Relaxed surfaces of Ta14Re16Ti4Bi4Na (P4/mmm)

Miller indices refer to the conventional cell with roughly a = 4.5 Å, c = 34.7 Å. A slab's termination, or an adsorbate's site, needn't be the most stable one. Unless it was free, the lattice is the bulk crystal's, which may come from another functional.

A (001) slab (4 Bi, 1 Na, 16 Re, 14 Ta and 4 Ti atoms), relaxed in r2SCAN with the first 30 atoms held:
39
Lattice="4.5204 0 0 0 4.5204 0 0 0 46.8011" pbc="T T F"
Ta 0 0 12.54
Ta 2.26 2.26 12.54
Re 2.26 0 14.133
Re 0 2.26 14.133
Ta 0 0 15.713
Ta 2.26 2.26 15.713
Re 2.26 0 17.304
Re 0 2.26 17.304
Ta 0 0 18.893
Ta 2.26 2.26 18.893
Re 2.26 0 20.486
Re 0 2.26 20.486
Ta 0 0 22.076
Ta 2.26 2.26 22.076
Re 2.26 0 23.666
Re 0 2.26 23.666
Ta 0 0 25.26
Ta 2.26 2.26 25.26
Re 2.26 0 26.849
Re 0 2.26 26.849
Ta 0 0 28.44
Ta 2.26 2.26 28.44
Re 2.26 0 30.019
Re 0 2.26 30.019
Ta 0 0 31.612
Ta 2.26 2.26 31.612
Re 2.26 0 33.198
Re 0 2.26 33.198
Ti 0 0 34.644
Ti 2.26 2.26 34.644
Bi 2.26 0 7.406
Bi 0 2.26 7.406
Ti 0 0 9.519
Ti 2.26 2.26 9.519
Re 2.26 0 10.95
Re 0 2.26 10.95
Bi 2.26 0 36.66
Bi 0 2.26 36.66
Na 0 0 39.084

A (100) slab (12 Bi, 3 Na, 48 Re, 42 Ta and 12 Ti atoms), relaxed in r2SCAN with the first 39 atoms held:
117
Lattice="4.5204 0 0 0 34.5497 0 0 0 26.2011" pbc="T T F"
Ta 0 0 11.97
Re 2.26 1.59 11.97
Ta 0 3.183 11.97
Re 2.26 4.773 11.97
Ta 0 6.364 11.97
Re 2.26 7.943 11.97
Ta 0 9.536 11.97
Re 2.26 11.122 11.97
Ti 0 12.568 11.97
Bi 2.26 14.626 11.97
Na 0 17.275 11.97
Bi 2.26 19.923 11.97
Ti 0 21.982 11.97
Re 2.26 23.428 11.97
Ta 0 25.014 11.97
Re 2.26 26.607 11.97
Ta 0 28.186 11.97
Re 2.26 29.777 11.97
Ta 0 31.366 11.97
Re 2.26 32.96 11.97
Ta 2.26 0 14.231
Re 0 1.59 14.231
Ta 2.26 3.183 14.231
Re 0 4.773 14.231
Ta 2.26 6.364 14.231
Re 0 7.943 14.231
Ta 2.26 9.536 14.231
Re 0 11.122 14.231
Ti 2.26 12.568 14.231
Bi 0 14.626 14.231
Bi 0 19.923 14.231
Ti 2.26 21.982 14.231
Re 0 23.428 14.231
Ta 2.26 25.014 14.231
Re 0 26.607 14.231
Ta 2.26 28.186 14.231
Re 0 29.777 14.231
Ta 2.26 31.366 14.231
Re 0 32.96 14.231
Bi 2.26 13.518 6.296
Bi 2.26 21.032 6.296
Ti 0 12.365 7.4
Ti 0 22.185 7.4
Ta 0 0 7.49
Ta 0 3.154 7.488
Ta 0 6.294 7.492
Ta 0 9.411 7.508
Re 2.26 10.971 7.539
Re 2.26 23.579 7.539
Ta 0 25.139 7.508
Ta 0 28.256 7.492
Ta 0 31.396 7.488
Re 2.26 1.579 7.578
Re 2.26 4.732 7.576
Re 2.26 7.873 7.595
Re 2.26 26.676 7.595
Re 2.26 29.818 7.576
Re 2.26 32.971 7.578
Na 0 17.275 7.803
Bi 0 14.459 9.428
Bi 0 20.091 9.428
Ti 2.26 12.521 9.549
Ti 2.26 22.029 9.549
Ta 2.26 0 9.701
Re 0 1.583 9.724
Ta 2.26 3.165 9.702
Re 0 4.747 9.725
Ta 2.26 6.319 9.704
Re 0 7.9 9.739
Ta 2.26 9.465 9.732
Re 0 11.052 9.707
Re 0 23.498 9.707
Ta 2.26 25.085 9.732
Re 0 26.65 9.739
Ta 2.26 28.231 9.704
Re 0 29.802 9.725
Ta 2.26 31.385 9.702
Re 0 32.966 9.724
Ta 0 0 16.499
Re 2.26 1.583 16.477
Ta 0 3.163 16.499
Re 2.26 4.746 16.476
Ta 0 6.316 16.494
Re 2.26 7.899 16.46
Ta 0 9.463 16.465
Re 2.26 11.058 16.499
Na 0 17.275 16.47
Re 2.26 23.492 16.499
Ta 0 25.087 16.465
Re 2.26 26.651 16.46
Ta 0 28.234 16.494
Re 2.26 29.804 16.476
Ta 0 31.387 16.499
Re 2.26 32.967 16.477
Ti 0 12.524 16.667
Ti 0 22.026 16.667
Bi 2.26 14.435 16.84
Bi 2.26 20.115 16.84
Re 0 1.577 18.623
Re 0 4.727 18.624
Re 0 7.863 18.604
Re 0 26.687 18.604
Re 0 29.822 18.624
Re 0 32.973 18.623
Ta 2.26 0 18.711
Ta 2.26 3.151 18.714
Ta 2.26 6.288 18.707
Ta 2.26 9.4 18.694
Re 0 10.945 18.66
Re 0 23.605 18.66
Ta 2.26 25.15 18.694
Ta 2.26 28.262 18.707
Ta 2.26 31.398 18.714
Ti 2.26 12.336 18.847
Ti 2.26 22.213 18.847
Bi 0 13.382 20.046
Bi 0 21.168 20.046

A (101) slab (12 Bi, 3 Na, 48 Re, 42 Ta and 12 Ti atoms), relaxed in r2SCAN with the first 57 atoms held:
117
Lattice="4.5204 0 0 0 34.8442 0 0 0 29.9006" pbc="T T F"
Re 0 0.697 11.795
Bi 2.26 19.169 11.932
Ta 2.26 2.277 12.002
Re 0 3.853 12.208
Ti 0 21.21 12.199
Ta 2.26 5.43 12.414
Re 2.26 22.643 12.387
Re 0 6.996 12.619
Ta 0 24.216 12.593
Ta 2.26 8.576 12.826
Re 2.26 25.795 12.799
Re 0 10.148 13.032
Ta 0 27.361 13.004
Ti 2.26 11.582 13.219
Re 2.26 28.939 13.211
Ta 0 30.515 13.417
Bi 0 13.623 13.486
Re 2.26 32.095 13.623
Ta 0 33.671 13.83
Re 2.26 0.404 14.036
Ta 0 1.983 14.243
Bi 0 18.875 14.173
Re 2.26 3.559 14.449
Ti 2.26 20.916 14.44
Re 0 22.35 14.628
Ta 0 5.137 14.655
Ta 2.26 23.923 14.834
Re 2.26 6.703 14.86
Re 0 25.502 15.04
Ta 0 8.282 15.067
Ta 2.26 27.068 15.245
Re 2.26 9.855 15.273
Ti 0 11.289 15.46
Re 0 28.646 15.452
Bi 2.26 13.33 15.727
Ta 2.26 30.222 15.658
Re 0 31.802 15.865
Na 0 15.956 16.071
Ta 2.26 33.378 16.071
Re 0 0.11 16.277
Bi 2.26 18.582 16.414
Ta 2.26 1.69 16.484
Re 0 3.266 16.69
Ti 0 20.623 16.682
Ta 2.26 4.844 16.896
Re 2.26 22.057 16.869
Re 0 6.41 17.101
Ta 0 23.63 17.075
Ta 2.26 7.989 17.308
Re 2.26 25.209 17.282
Re 0 9.562 17.514
Ta 0 26.775 17.486
Ti 2.26 10.995 17.701
Re 2.26 28.353 17.693
Ta 0 29.928 17.899
Bi 0 13.037 17.968
Re 2.26 31.508 18.106
Bi 2.26 21.172 6.325
Ti 0 22.077 7.625
Re 2.26 23.421 8.01
Ta 0 24.951 8.179
Re 2.26 26.46 8.473
Ta 0 28.03 8.578
Re 2.26 29.568 8.862
Ta 0 31.142 8.977
Re 2.26 32.695 9.271
Bi 0 19.789 9.403
Ta 0 34.273 9.386
Re 2.26 0.992 9.682
Ta 0 2.569 9.8
Ti 2.26 21.598 9.792
Re 2.26 4.13 10.097
Bi 2.26 13.147 10.133
Re 0 23.009 10.136
Ta 0 5.705 10.213
Ta 2.26 24.588 10.388
Re 2.26 7.278 10.516
Ta 0 8.839 10.646
Re 0 26.136 10.595
Na 0 15.498 10.732
Ta 2.26 27.712 10.768
Re 2.26 10.411 10.919
Re 0 29.265 10.989
Ti 0 11.828 11.064
Ta 2.26 30.84 11.17
Re 0 32.403 11.396
Ta 2.26 33.978 11.578
Ta 0 33.073 18.323
Re 2.26 34.649 18.505
Ta 0 1.37 18.731
Ti 2.26 20.373 18.844
Re 2.26 2.945 18.913
Re 0 21.793 18.983
Ta 0 4.502 19.136
Re 2.26 6.075 19.306
Ta 2.26 23.359 19.257
Re 0 24.926 19.385
Ta 0 7.629 19.512
Re 2.26 9.202 19.746
Bi 0 19.01 19.686
Ta 2.26 26.497 19.686
Re 0 28.075 19.802
Ti 0 10.653 20.097
Ta 2.26 29.638 20.1
Re 0 31.218 20.218
Na 0 15.341 20.267
Ta 2.26 32.779 20.515
Bi 2.26 12.567 20.551
Re 0 34.36 20.63
Ta 2.26 1.069 20.923
Re 0 2.647 21.039
Ta 2.26 4.188 21.326
Re 0 5.766 21.428
Ta 2.26 7.282 21.711
Re 0 8.825 21.874
Ti 2.26 10.191 22.215
Bi 0 11.09 23.529

A (101) slab (20 Bi, 5 Na, 80 Re, 70 Ta and 20 Ti atoms), relaxed in r2SCAN with the first 57 atoms held:
195
Lattice="4.5204 0 0 0 34.8442 0 0 0 38.8651" pbc="T T F"
Re 0 0.11 16.277
Bi 2.26 18.582 16.414
Ta 2.26 1.69 16.484
Re 0 3.266 16.69
Ti 0 20.623 16.682
Ta 2.26 4.844 16.896
Re 2.26 22.057 16.869
Re 0 6.41 17.101
Ta 0 23.63 17.075
Ta 2.26 7.989 17.308
Re 2.26 25.209 17.282
Re 0 9.562 17.514
Ta 0 26.775 17.486
Ti 2.26 10.995 17.701
Re 2.26 28.353 17.693
Ta 0 29.928 17.899
Bi 0 13.037 17.968
Re 2.26 31.508 18.106
Ta 0 33.085 18.312
Re 2.26 34.661 18.518
Ta 0 1.397 18.725
Bi 0 18.289 18.656
Re 2.26 2.973 18.931
Ti 2.26 20.33 18.923
Ta 0 4.551 19.138
Re 0 21.764 19.11
Re 2.26 6.116 19.342
Ta 2.26 23.336 19.316
Ta 0 7.696 19.549
Re 0 24.916 19.523
Ta 2.26 26.482 19.728
Re 2.26 9.268 19.755
Ti 0 10.702 19.942
Re 0 28.059 19.934
Ta 2.26 29.635 20.14
Bi 2.26 12.743 20.21
Re 0 31.215 20.347
Na 0 15.37 20.553
Ta 2.26 32.792 20.553
Re 0 34.368 20.759
Bi 2.26 17.996 20.897
Ta 2.26 1.104 20.966
Re 0 2.68 21.172
Ti 0 20.037 21.164
Ta 2.26 4.257 21.379
Re 2.26 21.471 21.351
Re 0 5.823 21.584
Ta 0 23.043 21.557
Ta 2.26 7.403 21.79
Re 2.26 24.623 21.764
Re 0 8.975 21.996
Ta 0 26.188 21.969
Ti 2.26 10.409 22.184
Re 2.26 27.766 22.175
Ta 0 29.342 22.381
Bi 0 12.45 22.451
Re 2.26 30.922 22.588
Bi 2.26 21.23 6.295
Ti 0 22.156 7.583
Re 2.26 23.506 7.964
Ta 0 25.022 8.183
Re 2.26 26.511 8.494
Ta 0 28.067 8.613
Re 2.26 29.59 8.891
Ta 0 31.151 9.013
Bi 0 19.779 9.23
Re 2.26 32.694 9.296
Ta 0 34.262 9.415
Re 2.26 0.97 9.699
Ti 2.26 21.669 9.687
Ta 0 2.534 9.817
Bi 2.26 12.872 9.758
Re 2.26 4.084 10.101
Re 0 23.064 10.095
Ta 0 5.629 10.224
Na 0 15.177 10.239
Ta 2.26 24.627 10.389
Re 2.26 7.18 10.522
Ta 0 8.696 10.621
Re 0 26.167 10.619
Re 2.26 10.236 10.793
Ti 0 11.63 10.811
Ta 2.26 27.734 10.809
Re 0 29.283 11.025
Ta 2.26 30.85 11.208
Re 0 32.408 11.425
Bi 2.26 19.257 11.621
Ta 2.26 33.975 11.607
Re 0 0.691 11.827
Ta 2.26 2.257 12.011
Ti 0 21.254 12.087
Re 0 3.82 12.237
Re 2.26 22.649 12.332
Ta 2.26 5.376 12.425
Ta 0 24.226 12.607
Re 0 6.94 12.656
Ta 2.26 8.49 12.84
Re 2.26 25.808 12.829
Re 0 10.077 12.973
Ti 2.26 11.531 12.951
Ta 0 27.384 13.049
Bi 0 13.462 13.082
Re 2.26 28.958 13.254
Ta 0 30.533 13.457
Re 2.26 32.104 13.658
Ta 0 33.675 13.858
Bi 0 18.914 14.007
Re 2.26 0.404 14.06
Ta 0 1.973 14.264
Ti 2.26 20.912 14.384
Re 2.26 3.549 14.471
Re 0 22.329 14.595
Ta 0 5.119 14.678
Ta 2.26 23.908 14.833
Re 2.26 6.699 14.879
Re 0 25.492 15.047
Ta 0 8.278 15.085
Re 2.26 9.87 15.244
Ta 2.26 27.07 15.266
Ti 0 11.279 15.398
Re 0 28.649 15.473
Bi 2.26 13.253 15.553
Na 0 15.896 15.638
Ta 2.26 30.227 15.678
Re 0 31.805 15.881
Ta 2.26 33.381 16.086
Ta 0 32.496 22.78
Re 2.26 34.072 22.984
Ta 0 0.805 23.187
Bi 0 17.773 23.328
Re 2.26 2.384 23.393
Ti 2.26 19.744 23.476
Ta 0 3.963 23.6
Re 0 21.155 23.621
Re 2.26 5.541 23.819
Ta 2.26 22.747 23.779
Ta 0 7.123 24.033
Re 0 24.33 23.986
Ta 2.26 25.91 24.186
Re 2.26 8.7 24.272
Re 0 27.482 24.394
Ti 0 10.118 24.472
Ta 2.26 29.057 24.601
Bi 2.26 12.113 24.811
Re 0 30.629 24.805
Ta 2.26 32.201 25.007
Na 0 14.889 25.094
Re 0 33.773 25.208
Ta 2.26 0.5 25.409
Re 0 2.077 25.612
Ta 2.26 3.65 25.817
Bi 2.26 17.496 25.851
Ti 0 19.475 25.907
Re 2.26 20.954 25.884
Re 0 5.229 26.038
Ta 0 22.535 26.025
Re 2.26 24.089 26.209
Ta 2.26 6.81 26.26
Ta 0 25.652 26.439
Re 0 8.387 26.54
Re 2.26 27.21 26.628
Ti 2.26 9.782 26.813
Ta 0 28.774 26.854
Re 2.26 30.34 27.038
Bi 0 11.702 27.171
Ta 0 31.902 27.258
Re 2.26 33.469 27.441
Ta 0 0.184 27.658
Re 2.26 1.751 27.84
Ti 2.26 19.388 28.039
Ta 0 3.302 28.059
Re 0 20.789 28.061
Re 2.26 4.867 28.247
Ta 2.26 22.325 28.245
Re 0 23.847 28.344
Ta 0 6.411 28.479
Ta 2.26 25.396 28.638
Re 2.26 7.965 28.771
Re 0 26.946 28.762
Bi 0 18.105 29.009
Ta 2.26 28.497 29.046
Ti 0 9.4 29.205
Re 0 30.064 29.166
Ta 2.26 31.614 29.45
Na 0 13.819 29.585
Re 0 33.184 29.57
Bi 2.26 11.314 29.725
Ta 2.26 34.725 29.852
Re 0 1.444 29.974
Ta 2.26 2.967 30.255
Re 0 4.527 30.372
Ta 2.26 6.015 30.681
Re 0 7.535 30.902
Ti 2.26 8.892 31.275
Bi 0 9.756 32.62

A (201) slab (20 Bi, 5 Na, 80 Re, 70 Ta and 20 Ti atoms), relaxed in r2SCAN with the first 79 atoms held:
195
Lattice="4.5204 0 0 0 69.2472 0 0 0 28.0866" pbc="T T F"
Na 0 51.419 11.788
Bi 0 19.438 11.961
Bi 2.26 54.062 11.961
Ti 2.26 21.492 12.095
Ti 0 56.116 12.095
Re 0 22.935 12.19
Re 2.26 57.559 12.19
Ta 2.26 24.518 12.293
Ta 0 59.141 12.293
Re 0 26.107 12.397
Re 2.26 60.731 12.397
Ta 2.26 27.683 12.5
Ta 0 62.307 12.5
Re 0 29.271 12.604
Re 2.26 63.895 12.604
Ta 2.26 30.857 12.708
Ta 0 65.481 12.708
Re 0 32.447 12.812
Re 2.26 67.07 12.812
Ta 2.26 34.033 12.916
Ta 0 68.657 12.916
Re 2.26 0.996 13.019
Re 0 35.62 13.019
Ta 0 2.586 13.123
Ta 2.26 37.21 13.123
Re 2.26 4.172 13.227
Re 0 38.796 13.227
Ta 0 5.76 13.331
Ta 2.26 40.383 13.331
Re 2.26 7.336 13.434
Re 0 41.959 13.434
Ta 0 8.925 13.538
Ta 2.26 43.549 13.538
Re 2.26 10.508 13.642
Re 0 45.132 13.642
Ti 0 11.951 13.736
Ti 2.26 46.574 13.736
Bi 2.26 14.005 13.87
Bi 0 48.628 13.87
Na 0 16.648 14.043
Bi 2.26 19.291 14.216
Bi 0 53.914 14.216
Ti 0 21.345 14.351
Re 2.26 22.788 14.445
Ti 2.26 55.968 14.351
Re 0 57.411 14.445
Ta 0 24.37 14.549
Ta 2.26 58.994 14.549
Re 2.26 25.96 14.652
Re 0 60.583 14.652
Ta 0 27.536 14.756
Ta 2.26 62.159 14.756
Re 2.26 29.123 14.859
Re 0 63.747 14.859
Ta 0 30.709 14.963
Ta 2.26 65.333 14.963
Re 2.26 32.299 15.067
Re 0 66.923 15.067
Ta 0 33.886 15.171
Ta 2.26 68.509 15.171
Re 0 0.849 15.275
Re 2.26 35.472 15.275
Ta 2.26 2.439 15.379
Ta 0 37.062 15.379
Re 0 4.025 15.483
Re 2.26 38.648 15.483
Ta 2.26 5.612 15.586
Ta 0 40.236 15.586
Re 0 7.188 15.69
Re 2.26 41.812 15.69
Ta 2.26 8.778 15.794
Ta 0 43.401 15.794
Re 0 10.36 15.897
Re 2.26 44.984 15.897
Ti 2.26 11.803 15.991
Ti 0 46.427 15.991
Bi 0 13.857 16.126
Bi 2.26 48.481 16.126
Na 0 51.124 16.299
Bi 0 21.041 6.257
Ti 2.26 21.999 7.533
Re 0 23.384 7.79
Ta 2.26 24.934 7.853
Bi 0 47.734 7.94
Re 0 26.465 8.039
Ta 2.26 28.046 8.037
Re 0 29.599 8.223
Ta 2.26 31.178 8.236
Re 0 32.744 8.429
Ta 2.26 34.324 8.444
Re 0 35.891 8.635
Ta 2.26 37.469 8.648
Re 0 39.035 8.84
Ta 2.26 40.597 8.859
Bi 0 55.094 8.958
Re 0 42.161 9.065
Ta 2.26 43.699 9.073
Ti 2.26 46.637 9.096
Re 0 45.239 9.207
Bi 2.26 19.745 9.368
Ti 0 21.682 9.673
Na 0 16.995 9.83
Re 2.26 23.148 9.938
Ti 2.26 56.324 9.942
Ta 0 24.734 10.07
Re 0 57.753 10.077
Ta 2.26 59.333 10.095
Re 2.26 26.295 10.175
Ta 0 27.876 10.243
Re 0 60.885 10.283
Ta 2.26 62.485 10.282
Re 2.26 29.442 10.365
Ta 0 31.023 10.445
Re 0 64.054 10.482
Ta 2.26 65.641 10.485
Re 2.26 32.599 10.57
Ta 0 34.18 10.651
Re 0 67.216 10.688
Ta 2.26 68.804 10.694
Bi 0 13.441 10.781
Re 2.26 35.759 10.777
Re 0 1.133 10.896
Ta 2.26 2.72 10.9
Ta 0 37.337 10.859
Re 2.26 38.915 10.985
Re 0 4.298 11.104
Ta 2.26 5.878 11.109
Ta 0 40.482 11.069
Re 2.26 42.06 11.207
Bi 2.26 48.586 11.249
Re 0 7.471 11.321
Ta 2.26 9.034 11.336
Ta 0 43.619 11.304
Ti 0 46.683 11.29
Re 2.26 45.215 11.37
Re 0 10.614 11.511
Ti 2.26 12.04 11.579
Ti 0 55.881 16.508
Re 2.26 57.308 16.569
Re 0 22.699 16.717
Bi 0 19.361 16.805
Ti 2.26 21.244 16.787
Ta 2.26 24.297 16.785
Ta 0 58.888 16.751
Re 2.26 60.451 16.767
Re 0 25.856 16.88
Ta 2.26 27.435 17.018
Ta 0 62.042 16.977
Re 2.26 63.622 16.983
Re 0 29.002 17.101
Ta 2.26 30.58 17.228
Ta 0 65.199 17.186
Re 2.26 66.787 17.191
Re 0 32.158 17.309
Bi 2.26 54.478 17.281
Re 2.26 0.706 17.399
Ta 2.26 33.736 17.435
Ta 0 68.363 17.393
Re 0 35.317 17.516
Ta 0 2.279 17.601
Re 2.26 3.868 17.605
Ta 2.26 36.891 17.641
Re 0 38.473 17.721
Ta 0 5.431 17.804
Re 2.26 7.04 17.801
Ta 2.26 40.036 17.841
Re 0 41.62 17.91
Ta 0 8.587 17.983
Re 2.26 10.175 18.022
Ta 2.26 43.176 18.018
Ti 0 11.594 18.143
Re 0 44.772 18.163
Ti 2.26 46.202 18.423
Bi 0 48.024 18.7
Re 2.26 22.672 18.885
Ti 0 21.277 18.984
Ta 0 24.216 19.015
Re 2.26 25.753 19.022
Na 0 14.94 19.196
Ta 0 27.318 19.228
Re 2.26 28.88 19.247
Bi 2.26 12.721 19.307
Ta 0 30.447 19.439
Re 2.26 32.023 19.451
Ta 0 33.591 19.642
Re 2.26 35.17 19.657
Ta 0 36.735 19.851
Re 2.26 38.311 19.864
Ta 0 39.861 20.047
Re 2.26 41.436 20.048
Bi 2.26 20.123 20.077
Ta 0 42.961 20.243
Re 2.26 44.502 20.312
Ti 0 45.867 20.622
Bi 2.26 46.79 21.918

A (101) slab (12 Bi, 3 Na, 48 Re, 42 Ta and 12 Ti atoms), relaxed in r2SCAN with the first 41 atoms held:
117
Lattice="4.5204 0 0 0 34.8442 0 0 0 28.1405" pbc="T T F"
Re 2.26 32.681 11.726
Ta 0 34.258 11.932
Re 2.26 0.99 12.139
Ta 0 2.57 12.345
Bi 0 19.462 12.276
Ti 2.26 21.503 12.543
Re 2.26 4.146 12.551
Re 0 22.937 12.731
Ta 0 5.723 12.758
Ta 2.26 24.509 12.936
Re 2.26 7.289 12.963
Re 0 26.089 13.143
Ta 0 8.869 13.169
Ta 2.26 27.655 13.348
Re 2.26 10.441 13.375
Ti 0 11.875 13.563
Re 0 29.232 13.554
Bi 2.26 13.916 13.83
Ta 2.26 30.808 13.76
Re 0 32.388 13.967
Na 0 16.542 14.173
Ta 2.26 33.965 14.173
Re 0 0.697 14.38
Bi 2.26 19.169 14.517
Ta 2.26 2.277 14.586
Re 0 3.853 14.793
Ti 0 21.21 14.784
Ta 2.26 5.43 14.999
Re 2.26 22.643 14.972
Re 0 6.996 15.204
Ta 0 24.216 15.177
Ta 2.26 8.576 15.41
Re 2.26 25.795 15.384
Re 0 10.148 15.616
Ta 0 27.361 15.589
Ti 2.26 11.582 15.804
Re 2.26 28.939 15.795
Ta 0 30.515 16.002
Bi 0 13.623 16.071
Re 2.26 32.095 16.208
Ta 0 33.671 16.414
Bi 0 21.452 6.681
Ta 0 0.089 7.636
Re 2.26 1.567 7.822
Ta 0 3.174 7.914
Bi 2.26 13.546 8.048
Ti 2.26 22.321 8.018
Re 2.26 4.687 8.189
Ta 0 6.26 8.316
Re 0 23.686 8.367
Ta 2.26 25.222 8.53
Re 2.26 7.787 8.615
Ta 0 9.333 8.73
Re 0 26.74 8.821
Ta 2.26 28.313 8.919
Re 2.26 10.864 8.963
Ti 0 12.268 8.999
Re 0 29.869 9.208
Ta 2.26 31.417 9.294
Re 0 33.014 9.518
Ta 2.26 34.506 9.639
Bi 2.26 19.955 9.705
Na 0 17.221 9.818
Re 0 1.283 9.91
Ta 2.26 2.837 10.105
Ti 0 21.856 10.133
Re 0 4.419 10.325
Ta 2.26 5.974 10.514
Re 2.26 23.297 10.494
Re 0 7.544 10.746
Ta 0 24.872 10.731
Ta 2.26 9.093 10.946
Re 2.26 26.422 10.939
Re 0 10.674 11.122
Ta 0 27.996 11.111
Ti 2.26 12.146 11.158
Bi 0 14.089 11.278
Re 2.26 29.551 11.328
Ta 0 31.118 11.514
Re 2.26 0.41 16.597
Ta 0 1.964 16.831
Re 2.26 3.541 17.015
Bi 0 18.983 17.054
Ta 0 5.092 17.238
Ti 2.26 20.936 17.181
Re 0 22.41 17.221
Re 2.26 6.667 17.409
Ta 2.26 23.985 17.403
Ta 0 8.216 17.614
Re 0 25.541 17.602
Ta 2.26 27.101 17.835
Re 2.26 9.791 17.851
Re 0 28.67 18.026
Ti 0 11.232 18.21
Ta 2.26 30.249 18.246
Re 0 31.828 18.449
Na 0 15.888 18.544
Bi 2.26 13.135 18.638
Re 0 0.109 18.731
Ta 2.26 33.379 18.653
Ta 2.26 1.68 19.018
Re 0 3.253 19.142
Ti 0 20.799 19.332
Ta 2.26 4.787 19.429
Re 2.26 22.199 19.379
Re 0 6.357 19.536
Ta 0 23.747 19.616
Re 2.26 25.277 19.731
Ta 2.26 7.871 19.816
Re 0 9.408 19.979
Ta 0 26.821 20.04
Re 2.26 28.355 20.133
Ti 2.26 10.773 20.328
Bi 2.26 19.496 20.256
Ta 0 29.92 20.361
Re 2.26 31.385 20.474
Bi 0 11.659 21.649

A (113) slab (16 Bi, 4 Na, 64 Re, 56 Ta and 16 Ti atoms), relaxed in r2SCAN with the first 60 atoms held:
156
Lattice="6.3929 0 0 3.1964 35.8558 0 0 0 27.22" pbc="T T F"
Re 1.598 9.434 11.38
Re 4.795 9.434 11.38
Na 3.196 15.791 11.486
Ta 3.196 4.422 11.648
Ta 6.393 4.422 11.648
Re 4.795 22.147 11.591
Re 7.991 22.147 11.591
Re 4.795 35.251 11.911
Re 7.991 35.251 11.911
Ta 3.196 30.224 12.174
Ta 6.393 30.224 12.174
Bi 1.598 12.811 12.317
Bi 4.795 12.811 12.317
Re 4.795 25.21 12.441
Re 7.991 25.21 12.441
Ta 3.196 7.479 12.496
Ta 6.393 7.479 12.496
Ti 3.196 20.327 12.745
Ti 6.393 20.326 12.745
Re 1.598 2.462 12.762
Re 4.795 2.462 12.762
Ta 3.196 33.291 13.026
Ta 6.393 33.291 13.026
Ti 3.196 10.4 13.307
Ti 6.393 10.4 13.307
Re 4.795 28.265 13.289
Re 7.991 28.265 13.289
Re 1.598 5.516 13.61
Re 4.795 5.516 13.61
Ta 3.196 23.248 13.555
Ta 6.393 23.248 13.555
Bi 1.598 17.915 13.734
Bi 4.795 17.915 13.734
Ta 3.196 0.503 13.877
Ta 6.393 0.503 13.877
Re 4.795 31.332 14.141
Re 7.991 31.332 14.141
Ta 3.196 26.304 14.404
Ta 6.393 26.305 14.404
Re 1.598 8.58 14.46
Re 4.795 8.58 14.46
Na 6.393 14.936 14.566
Ta 3.196 3.567 14.728
Ta 6.393 3.567 14.728
Re 4.795 21.292 14.671
Re 7.991 21.292 14.671
Re 4.795 34.396 14.991
Re 7.991 34.396 14.991
Ta 3.196 29.369 15.254
Ta 6.393 29.369 15.254
Bi 1.598 11.956 15.397
Bi 4.795 11.956 15.397
Re 4.795 24.355 15.521
Re 7.991 24.355 15.521
Ta 3.196 6.624 15.576
Ta 6.393 6.624 15.576
Re 1.598 1.607 15.842
Re 4.795 1.607 15.842
Ti 3.196 19.471 15.825
Ti 6.393 19.472 15.825
Bi 4.794 21.185 6.757
Bi 7.992 21.174 6.765
Re 4.796 7.134 7.697
Ta 3.185 2.07 7.87
Ta 6.405 2.07 7.87
Bi 4.838 12.912 8.044
Re 4.795 33.038 8.207
Re 7.991 33.035 8.206
Ta 3.197 27.885 8.408
Ta 6.393 27.885 8.408
Re 4.806 10.188 8.502
Ta 3.278 5.28 8.629
Ta 6.312 5.281 8.629
Re 1.606 10.216 8.55
Re 4.794 23.231 8.682
Re 7.992 23.231 8.683
Re 1.598 0.324 8.861
Re 4.795 0.345 8.867
Bi 1.664 13.536 8.921
Na 6.456 16.343 9.022
Ta 3.196 31.16 9.088
Ta 6.393 31.16 9.088
Ti 3.198 21.415 9.345
Ti 6.392 21.415 9.345
Ta 3.173 8.305 9.38
Ta 6.421 8.307 9.38
Re 4.795 26.137 9.421
Re 7.991 26.137 9.421
Re 1.598 3.32 9.641
Re 4.795 3.332 9.649
Ta 3.194 34.156 9.924
Ta 6.395 34.156 9.924
Ti 3.209 11.272 10.097
Ti 6.397 11.271 10.101
Re 4.795 29.147 10.169
Re 7.991 29.147 10.17
Bi 4.794 19.08 10.413
Bi 7.995 19.096 10.42
Re 1.599 6.364 10.508
Ta 3.196 24.176 10.518
Ta 6.393 24.176 10.517
Re 4.795 6.351 10.563
Ta 3.19 1.342 10.822
Ta 6.4 1.342 10.822
Re 4.795 32.185 11.075
Re 7.991 32.184 11.075
Ta 3.196 27.187 11.347
Ta 6.393 27.187 11.347
Ta 3.198 32.444 16.087
Ta 6.392 32.443 16.087
Re 4.795 27.433 16.356
Re 7.991 27.434 16.355
Ti 3.21 9.574 16.463
Ti 6.38 9.577 16.466
Ta 3.197 22.453 16.602
Ta 6.393 22.454 16.602
Re 1.598 4.639 16.663
Re 4.795 4.626 16.721
Ta 3.198 35.493 16.978
Ta 6.391 35.493 16.978
Re 7.991 30.474 17.25
Re 4.795 30.473 17.252
Re 1.598 7.647 17.539
Re 4.795 7.655 17.547
Bi 1.598 17.29 17.496
Bi 4.793 17.291 17.496
Ta 3.196 25.485 17.492
Ta 6.393 25.485 17.492
Na 3.156 14.011 17.731
Re 4.795 20.556 17.785
Re 7.991 20.557 17.785
Ta 3.195 2.647 17.863
Ta 6.394 2.647 17.864
Re 7.991 33.467 18.044
Re 4.795 33.474 18.053
Ta 3.197 28.466 18.346
Ta 6.393 28.467 18.346
Ta 3.127 5.657 18.575
Ta 6.463 5.661 18.577
Re 4.795 23.529 18.577
Re 7.991 23.529 18.577
Re 1.598 0.727 18.703
Re 4.795 0.677 18.714
Bi 1.606 11.081 18.847
Bi 4.788 11.112 18.809
Ta 3.194 31.727 19.026
Ta 6.396 31.727 19.026
Ti 3.196 19.097 19.131
Ti 6.393 19.095 19.133
Ti 3.208 8.651 19.244
Ti 6.381 8.671 19.235
Re 4.795 26.579 19.229
Re 7.991 26.579 19.229
Re 1.598 3.845 19.556
Ta 3.196 21.855 19.628
Ta 6.393 21.854 19.627
